Relaxed structures: CaSn0.5Ge0.5O3/PbTiO3 on LaAl0.5Ga0.5O3(001)

Each layer is strained to the substrate's lattice, and an alloy is one ordered cell. In a superlattice, the layers' middles were held while the interfaces relaxed.

Bulk CaSn0.5Ge0.5O3, strained in its (001) plane, started from a⁻a⁻c⁺ tilts (CaSn0.5Ge0.5O3), relaxed in r2SCAN:
{"group": "P2_1/c", "cell": {"a": 5.436, "b": 5.436, "c": 9.388, "beta": 125.14}, "sites": [["Ca", "4e", 0.2393, 0.5434, 0.7487], ["Ge", "2c", 0, 0, 0.5], ["O", "4e", 0.1494, 0.7163, 0.4546], ["O", "4e", 0.2386, 0.1981, 0.4555], ["O", "4e", 0.3257, 0.5235, 0.2397], ["Sn", "2b", 0.5, 0, 0]]}

Bulk CaSn0.5Ge0.5O3, strained in its (001) plane, started from a⁻a⁻c⁻ tilts (CaSn0.5Ge0.5O3), relaxed in r2SCAN:
{"group": "P-1", "cell": {"a": 5.415, "b": 5.436, "c": 5.436, "alpha": 90.0, "beta": 119.58, "gamma": 119.87}, "sites": [["Ca", "2i", 0.4877, 0.2502, 0.7343], ["Ge", "1g", 0, 0.5, 0.5], ["O", "2i", 0.0146, 0.799, 0.3188], ["O", "2i", 0.0874, 0.736, 0.8306], ["O", "2i", 0.4809, 0.6862, 0.6946], ["Sn", "1a", 0, 0, 0]]}

A superlattice of the two layers (11 Ca, 5 Ge, 72 O, 13 Pb, 6 Sn and 13 Ti atoms), relaxed in r2SCAN:
120
Lattice="5.436 0 0 0 5.436 0 -0.0899 -0.0019 47.2848" pbc="T T T"
Ti 2.68 2.672 0.024
Sn 0.006 5.387 0.009
O 3.796 1.13 0.276
O 4.296 3.766 0.276
Ca 5.397 2.471 1.948
O 2.294 2.816 1.909
Ca 2.751 5.202 1.932
O 0.44 0.109 2.032
O 3.884 1.075 3.514
O 4.365 3.887 3.506
Sn 2.709 2.717 3.885
Ge 5.418 5.432 3.857
O 1.043 1.538 4.211
O 1.523 4.357 4.208
O 4.937 5.302 5.69
Ca 2.642 0.235 5.782
Ca 0.031 2.956 5.759
O 3.173 2.585 5.858
O 1.148 1.641 7.336
O 1.628 4.26 7.329
Sn 5.403 0 7.678
Ge 2.685 2.718 7.678
O 3.742 1.176 8.026
O 4.223 3.795 8.02
O 2.21 2.846 9.518
Ca 5.344 2.482 9.607
Ca 2.728 5.2 9.587
O 0.426 0.128 9.676
O 3.85 1.077 11.175
O 4.33 3.894 11.168
Ge 5.387 0 11.517
Sn 2.669 2.718 11.517
O 1.008 1.542 11.865
O 1.488 4.359 11.858
Ca 2.61 0.236 13.446
Ca -0.006 2.954 13.426
O 4.912 5.308 13.357
O 3.128 2.59 13.515
O 1.113 1.64 15.004
O 1.594 4.261 15.015
Ge 2.652 2.712 15.35
Sn 5.364 0.004 15.353
O 3.7 1.169 15.698
O 4.187 3.793 15.703
O 2.184 2.823 17.186
O 0.367 0.137 17.346
Ca 5.307 2.502 17.31
Ca 2.68 5.186 17.256
O 3.809 1.067 18.87
O 4.258 3.909 18.901
Sn 2.611 2.686 19.182
Ge 5.352 5.434 19.192
O 1.407 4.324 19.423
O 0.909 1.581 19.513
O 5.092 5.334 21.126
Pb 2.603 0.084 21.194
O 2.965 2.718 21.192
Ca 5.366 2.924 21.219
O 1.084 1.517 22.928
O 1.364 4.167 23.007
Ti 5.331 0.097 23.086
Ti 2.665 2.798 23.145
O 4.142 3.911 23.243
O 3.822 1.19 23.26
O 2.51 2.663 25.139
Pb 5.376 2.832 25.143
O 0.028 5.412 25.142
Pb 2.639 0.1 25.178
Ti 5.369 0.064 27.135
O 4.102 1.441 27.117
O 3.872 4.162 27.107
O 1.424 1.182 27.204
Ti 2.624 2.778 27.165
O 1.122 3.898 27.193
Pb 2.648 0.054 29.177
O 2.651 2.694 29.169
Pb 5.346 2.779 29.173
O 5.321 5.401 29.173
Ti 5.346 -0.001 31.18
O 3.833 1.205 31.179
O 1.115 1.512 31.18
Ti 2.628 2.717 31.18
O 4.141 3.923 31.179
O 1.423 4.23 31.18
Pb 2.628 -0.001 33.193
O 5.346 -0.001 33.193
O 2.628 2.717 33.193
Pb 5.347 2.717 33.193
Ti 5.346 -0.001 35.206
O 1.423 1.204 35.206
O 4.141 1.512 35.206
Ti 2.628 2.717 35.206
O 1.115 3.922 35.206
O 3.833 4.23 35.206
Pb 2.629 -0.001 37.219
O 5.346 -0.001 37.219
O 2.628 2.717 37.219
Pb 5.346 2.717 37.219
O 3.847 1.244 39.243
O 1.099 1.547 39.199
Ti 2.62 2.675 39.238
O 4.125 3.966 39.239
O 1.43 4.269 39.195
Ti 5.354 5.395 39.203
O -0.03 0.042 41.22
Pb -0.079 2.629 41.213
O 2.558 2.775 41.206
Pb 2.618 5.34 41.212
O 4.079 1.489 43.14
O 3.884 4.203 43.15
Ti 5.329 5.384 43.192
O 1.316 1.343 43.28
Ti 2.639 2.666 43.261
O 1.21 4.059 43.291
O 5.17 0.052 45.217
Pb 5.335 2.646 45.182
O 2.781 2.729 45.237
Pb 2.617 5.369 45.176
O 1.007 1.658 47.123
O 1.611 4.33 47.112
